Relaxed crystal structures

SiB6 (R-3m), relaxed in r2SCAN:
{"group": "R-3m", "cell": {"a": 6.123, "c": 11.973}, "sites": [["B", "18h", 0.1048, 0.8952, 0.8818], ["B", "18h", 0.1506, 0.8494, 0.0279], ["Si", "6c", 0, 0, 0.3951]]}

Si3B11 (Cm), relaxed in r2SCAN:
{"group": "Cm", "cell": {"a": 10.972, "b": 6.057, "c": 5.674, "beta": 133.08}, "sites": [["Si", "2a", 0.004, 0, 0.37], ["Si", "2a", 0.3891, 0, 0.208], ["Si", "2a", 0.5819, 0, 0.7744], ["B", "2a", 0.97, 0, 0.6723], ["B", "4b", 0.8168, 0.1568, 0.64], ["B", "4b", 0.1615, 0.1647, 0.334], ["B", "2a", 0.1685, 0, 0.0819], ["B", "2a", 0.7981, 0, 0.8819], ["B", "4b", 0.9348, 0.2404, 0.05], ["B", "4b", 0.036, 0.2343, 0.9176]]}

Mo2TcSi (P42/mmc), relaxed in r2SCAN:
{"group": "P4_2/mmc", "cell": {"a": 4.841, "c": 4.872}, "sites": [["Si", "2c", 0, 0.5, 0], ["Tc", "2e", 0, 0, 0.25], ["Mo", "4k", 0.2499, 0.5, 0.5]]}

Nb3V3Si2 (R32), relaxed in r2SCAN:
{"group": "R32", "cell": {"a": 6.936, "c": 8.514}, "sites": [["V", "9d", 0.7507, 0, 0], ["Nb", "9e", 0.2515, 0, 0.5], ["Si", "6c", 0, 0, 0.2471]]}

Ti3Mo3Si2 (R32), relaxed in r2SCAN:
{"group": "R32", "cell": {"a": 6.952, "c": 8.509}, "sites": [["Ti", "9d", 0.7417, 0, 0], ["Mo", "9e", 0.2509, 0, 0.5], ["Si", "6c", 0, 0, 0.2514]]}

TiV3Mo2Si2 (C2), relaxed in r2SCAN:
{"group": "C2", "cell": {"a": 6.785, "b": 6.789, "c": 4.769, "beta": 89.97}, "sites": [["V", "2a", 0, 0.25, 0], ["V", "4c", 0.8714, 0.8734, 0.2476], ["Ti", "2b", 0, 0.2509, 0.5], ["Mo", "4c", 0.1257, 0.6241, 0.2493], ["Si", "4c", 0.2446, -0.0007, 0.2478]]}

Mo4TcSiB2 (I4/mcm), relaxed in LDA:
{"group": "I4/mcm", "cell": {"a": 5.935, "c": 10.915}, "sites": [["Tc", "4c", 0, 0, 0], ["Mo", "16l", 0.1625, 0.6625, 0.14], ["Si", "4a", 0, 0, 0.25], ["B", "8h", 0.3745, 0.8745, 0]]}

Mo4TcSiB2 (I4/mcm), relaxed in r2SCAN:
{"group": "I4/mcm", "cell": {"a": 5.991, "c": 11.033}, "sites": [["Tc", "4c", 0, 0, 0], ["Mo", "16l", 0.163, 0.663, 0.1398], ["Si", "4a", 0, 0, 0.25], ["B", "8h", 0.3756, 0.8756, 0]]}

Mo4TcSi3 (I4/mcm), relaxed in r2SCAN:
{"group": "I4/mcm", "cell": {"a": 9.611, "c": 4.864}, "sites": [["Tc", "4b", 0, 0.5, 0.25], ["Mo", "16k", 0.0786, 0.2233, 0], ["Si", "4a", 0, 0, 0.25], ["Si", "8h", 0.1642, 0.6642, 0]]}

Mo4TcSiB2 (Fmm2), relaxed in r2SCAN:
{"group": "Fmm2", "cell": {"a": 8.484, "b": 11.023, "c": 8.499}, "sites": [["Tc", "8c", 0, 0.1366, 0.163], ["Mo", "8c", 0, 0.1399, 0.8357], ["Mo", "16e", 0.1627, 0.3608, -0.0017], ["Mo", "8d", 0.2515, 0, 0.2495], ["Si", "8b", 0.25, 0.25, 0.2463], ["B", "4a", 0, 0, 0.3755], ["B", "4a", 0, 0, 0.6231], ["B", "8d", 0.1196, 0, 0.0007]]}

Mo4TcSiB2 (Amm2), relaxed in r2SCAN:
{"group": "Amm2", "cell": {"a": 3.088, "b": 3.121, "c": 20.46}, "sites": [["Mo", "2a", 0, 0, 0], ["B", "2b", 0.5, 0, 0.5363], ["B", "2a", 0, 0, 0.5858], ["Mo", "2b", 0.5, 0, 0.1213], ["Mo", "2a", 0, 0, 0.7071], ["Tc", "2b", 0.5, 0, 0.2775], ["Si", "2a", 0, 0, 0.849], ["Mo", "2b", 0.5, 0, 0.4168]]}
